Relaxed structures: Fm-3m Cu(111) on P21/c Mg3P2O8(011)

10 cells of Cu(111) on 1 of Mg3P2O8(011), with [10-1] along [100]; the film is strained by +4.4% and −2.5% in the plane and −0.4% along its normal. The learned potential PET-MAD placed the film on the substrate, for up to three pairs of terminations. DFT then relaxed up to 6 Å on each side of the interface, with the rest of the substrate held and the rest of the film rigid, and the same atoms of each slab alone.

The interface (60 Cu, 24 Mg, 64 O and 16 P atoms), relaxed in r2SCAN+rVV10:
164
Lattice="5.07 0 0 -0.5206 11.0777 0 0 0 48" pbc="T T F"
O 1.07 3.239 6.619
Mg 4.545 2.599 7.549
O 1.568 5.566 7.574
P 1.59 4.057 7.804
O 3.035 3.645 8.196
O 4.354 0.876 8.357
Mg 0.912 6.877 8.725
O 0.615 3.669 8.968
O 4.203 6.221 9.411
O 2.358 8.016 9.445
O -0.215 8.538 9.413
P 4.372 0.793 9.87
P 3.751 7.594 9.937
Mg 4.024 4.168 9.972
Mg 1.254 9.693 10.138
O 0.721 0.405 10.359
O 2.827 10.844 10.419
O 3.885 2.12 10.542
O 2.429 4.826 11.095
Mg 2.187 1.356 11.308
O 3.72 7.566 11.479
O -0.015 4.789 11.772
O 1.087 9.29 12.08
P 1.406 4.385 12.156
O 1.443 2.858 12.345
Mg 3.578 5.827 12.525
Mg 4.47 8.615 12.947
O 2.077 0.481 13.144
P 1.579 10.037 13.343
O 1.911 5.089 13.445
O 2.994 9.629 13.74
O 4.352 6.915 13.97
Mg 1.313 1.979 14.135
O 0.553 9.618 14.404
O 4.706 1.15 14.922
O 0.159 3.511 15.019
O 2.789 2.85 15.082
P 4.203 2.486 15.521
Mg 1.754 4.662 15.512
P 4.375 6.837 15.503
Mg 4.029 10.2 15.512
O 0.719 6.473 15.942
O 3.349 5.812 16.005
O 3.872 8.174 16.102
O 2.434 10.783 16.62
Mg 2.195 7.344 16.89
O 4.227 2.408 17.054
O -0.007 10.772 17.284
O 1.598 4.234 17.579
P 1.408 10.364 17.681
O 1.431 8.842 17.88
Mg 4.109 0.708 18.077
Mg -0.08 3.515 18.469
O 2.077 6.459 18.665
P 2.1 4.937 18.865
O 1.911 11.067 18.966
O 3.515 4.529 19.262
O 4.872 1.815 19.492
Mg 1.313 7.957 19.656
O 1.074 4.517 19.926
O 4.706 7.127 20.444
O 0.16 9.489 20.54
O 2.789 8.828 20.604
P 4.895 1.736 21.025
Mg 4.549 5.1 21.034
P 4.203 8.464 21.042
Mg 1.754 10.639 21.034
O 3.869 0.712 21.527
O 1.24 1.373 21.463
O 4.393 3.073 21.623
O 2.955 5.683 22.141
Mg 2.716 2.244 22.411
O 4.227 8.386 22.575
O 0.514 5.672 22.805
O 1.598 10.211 23.101
P 1.929 5.264 23.203
O 1.952 3.742 23.402
Mg 4.109 6.686 23.598
Mg -0.064 9.443 24.031
O 2.585 1.362 24.204
P 2.093 10.914 24.386
O 2.419 6.021 24.462
O 3.516 10.495 24.759
O -0.234 7.733 25.121
Mg 1.835 2.881 25.216
O 1.068 10.47 25.445
O 0.118 2.131 25.939
O 0.658 4.492 26.033
O 3.28 3.84 26.159
Mg 2.228 5.644 26.412
Mg 5.021 0.029 26.475
P 4.715 3.469 26.602
P -0.257 7.702 26.671
O 3.749 6.704 27.19
O 1.157 7.318 27.165
O 4.32 9.054 27.22
O 3.405 0.624 27.472
O 4.778 3.405 28.114
O 0.95 0.567 28.155
Mg 2.658 8.212 28.191
P 2.388 0.228 28.538
Mg 4.646 1.731 28.994
O 1.981 9.844 28.976
O 2.788 1.159 29.732
Cu 1.926 9.63 31.231
Cu 1.681 5.306 31.316
Cu 4.217 5.293 31.306
Cu 0.524 7.463 31.282
Cu 3.076 7.458 31.29
Cu 4.473 9.66 31.334
Cu 1.383 0.898 31.379
Cu 0.291 3.115 31.413
Cu 2.835 3.15 31.412
Cu 3.991 0.86 31.461
Cu 0.389 6.036 33.344
Cu 4.319 8.235 33.335
Cu 1.781 8.252 33.308
Cu 3.159 10.429 33.334
Cu 0.662 10.459 33.307
Cu 0.118 1.618 33.397
Cu 2.643 1.62 33.408
Cu 1.54 3.846 33.391
Cu 4.066 3.847 33.393
Cu 2.926 6.041 33.357
Cu 2.416 0.122 35.386
Cu 4.953 0.118 35.373
Cu 1.33 2.357 35.411
Cu 3.873 2.355 35.411
Cu 0.222 4.577 35.403
Cu 2.757 4.578 35.413
Cu 1.626 6.793 35.375
Cu 4.163 6.786 35.387
Cu 0.494 9 35.37
Cu 3.029 8.989 35.378
Cu 1.147 0.901 37.43
Cu 3.682 0.901 37.43
Cu 0.028 3.116 37.43
Cu 2.564 3.116 37.43
Cu 1.445 5.332 37.43
Cu 3.98 5.332 37.43
Cu 0.327 7.548 37.43
Cu 2.862 7.548 37.43
Cu 1.744 9.763 37.43
Cu 4.279 9.763 37.43
Cu 2.379 1.665 39.452
Cu 4.914 1.665 39.452
Cu 1.261 3.881 39.452
Cu 3.796 3.881 39.452
Cu 0.143 6.096 39.452
Cu 2.678 6.096 39.452
Cu 1.56 8.312 39.452
Cu 4.095 8.312 39.452
Cu 0.442 10.527 39.452
Cu 2.976 10.527 39.452
Cu 2.198 0.212 41.463
Cu 4.733 0.212 41.463
Cu 1.08 2.428 41.463
Cu 3.615 2.428 41.463
Cu -0.038 4.644 41.463
Cu 2.497 4.644 41.463
Cu 1.378 6.859 41.463
Cu 3.913 6.859 41.463
Cu 0.26 9.075 41.463
Cu 2.795 9.075 41.463

The slab of P21/c Mg3P2O8(011) alone (24 Mg, 64 O and 16 P atoms), relaxed in r2SCAN+rVV10:
104
Lattice="5.07 0 0 -0.5206 11.0777 0 0 0 38.4" pbc="T T F"
O 1.07 3.239 7.546
Mg 4.545 2.599 8.476
O 1.568 5.566 8.501
P 1.59 4.057 8.731
O 3.035 3.645 9.122
O 4.354 0.876 9.284
Mg 0.912 6.877 9.652
O 0.615 3.669 9.895
O 4.203 6.221 10.338
O -0.215 8.538 10.34
O 2.358 8.016 10.371
P 4.372 0.793 10.797
Mg 4.024 4.168 10.899
P 3.751 7.594 10.863
Mg 1.254 9.693 11.065
O 0.721 0.405 11.286
O 2.827 10.844 11.346
O 3.885 2.12 11.469
O 2.429 4.826 12.022
Mg 2.187 1.356 12.235
O 3.72 7.566 12.406
O -0.015 4.789 12.698
O 1.087 9.29 13.007
P 1.406 4.385 13.083
O 1.443 2.858 13.272
Mg 3.578 5.827 13.452
Mg 4.47 8.615 13.874
O 2.077 0.481 14.071
P 1.579 10.037 14.27
O 1.911 5.089 14.372
O 2.994 9.629 14.667
O 4.352 6.915 14.897
Mg 1.313 1.979 15.061
O 0.553 9.618 15.331
O 4.706 1.15 15.849
O 0.159 3.511 15.945
O 2.789 2.85 16.009
P 4.203 2.486 16.448
Mg 1.754 4.662 16.439
P 4.375 6.837 16.43
Mg 4.029 10.2 16.439
O 3.349 5.812 16.932
O 0.719 6.473 16.869
O 3.872 8.174 17.029
O 2.434 10.783 17.547
Mg 2.195 7.344 17.816
O 4.227 2.408 17.981
O -0.007 10.772 18.211
O 1.598 4.234 18.506
P 1.408 10.364 18.608
O 1.431 8.842 18.807
Mg 4.109 0.708 19.004
Mg -0.08 3.515 19.396
O 2.077 6.459 19.592
P 2.1 4.937 19.791
O 1.911 11.067 19.893
O 3.515 4.529 20.189
O 4.872 1.815 20.419
Mg 1.313 7.957 20.583
O 1.074 4.517 20.853
O 4.706 7.127 21.37
O 2.789 8.828 21.531
O 0.16 9.489 21.467
P 4.895 1.736 21.951
Mg 4.549 5.1 21.96
P 4.203 8.464 21.969
Mg 1.754 10.639 21.96
O 1.24 1.373 22.39
O 3.869 0.712 22.454
O 4.393 3.073 22.55
O 2.955 5.683 23.068
Mg 2.716 2.244 23.338
O 4.227 8.386 23.502
O 0.514 5.672 23.732
O 1.598 10.211 24.028
P 1.929 5.264 24.129
O 1.952 3.742 24.328
Mg 4.109 6.686 24.525
Mg -0.071 9.473 24.947
O 2.58 1.363 25.131
P 2.102 10.914 25.319
O 2.42 6.011 25.396
O 3.525 10.511 25.701
O -0.216 7.734 25.997
Mg 1.849 2.868 26.17
O 1.083 10.463 26.382
O 0.148 2.1 26.939
O 3.314 3.819 27.115
O 0.686 4.454 27.055
Mg 2.253 5.61 27.338
Mg 0.007 0.054 27.506
P -0.246 7.706 27.539
P 4.731 3.43 27.606
O 1.148 7.287 28.034
O 3.723 6.761 28.064
O 4.377 9.081 28.066
O 3.412 0.564 28.507
Mg 2.592 8.427 28.752
O 4.747 3.35 29.118
O 0.996 0.58 29.279
P 2.44 0.171 29.67
Mg 4.559 1.627 29.938
O 1.946 9.742 29.901
O 2.957 0.985 30.859

The strained slab of Fm-3m Cu(111) alone (60 Cu atoms), relaxed in r2SCAN+rVV10:
60
Lattice="5.07 0 0 -0.5206 11.0777 0 0 0 24" pbc="T T F"
Cu 1.385 0.85 6.959
Cu 3.92 0.85 6.959
Cu 0.267 3.066 6.959
Cu 2.802 3.066 6.959
Cu 1.684 5.281 6.959
Cu 4.219 5.281 6.959
Cu 0.566 7.497 6.959
Cu 3.101 7.497 6.959
Cu 1.982 9.712 6.959
Cu 4.518 9.712 6.959
Cu 0.086 1.613 8.969
Cu 2.62 1.613 8.969
Cu 1.502 3.828 8.969
Cu 4.037 3.828 8.969
Cu 0.384 6.044 8.969
Cu 2.919 6.044 8.969
Cu 1.801 8.259 8.969
Cu 4.336 8.259 8.969
Cu 0.683 10.475 8.969
Cu 3.218 10.475 8.969
Cu 2.436 0.163 10.989
Cu 4.971 0.163 10.989
Cu 1.318 2.378 10.989
Cu 3.853 2.378 10.989
Cu 0.2 4.594 10.989
Cu 2.735 4.594 10.989
Cu 1.617 6.81 10.989
Cu 4.152 6.81 10.989
Cu 0.499 9.025 10.989
Cu 3.034 9.025 10.989
Cu 1.137 0.931 13.008
Cu 3.672 0.931 13.008
Cu 0.019 3.147 13.008
Cu 2.554 3.147 13.008
Cu 1.436 5.363 13.008
Cu 3.971 5.363 13.008
Cu 0.318 7.578 13.008
Cu 2.853 7.578 13.008
Cu 1.735 9.794 13.008
Cu 4.27 9.794 13.008
Cu 2.37 1.696 15.03
Cu 4.905 1.696 15.03
Cu 1.252 3.911 15.03
Cu 3.787 3.911 15.03
Cu 0.134 6.127 15.03
Cu 2.669 6.127 15.03
Cu 1.55 8.342 15.03
Cu 4.085 8.342 15.03
Cu 0.432 10.558 15.03
Cu 2.967 10.558 15.03
Cu 2.188 0.243 17.041
Cu 4.723 0.243 17.041
Cu 1.07 2.458 17.041
Cu 3.605 2.458 17.041
Cu -0.048 4.674 17.041
Cu 2.487 4.674 17.041
Cu 1.369 6.89 17.041
Cu 3.904 6.89 17.041
Cu 0.251 9.105 17.041
Cu 2.786 9.105 17.041
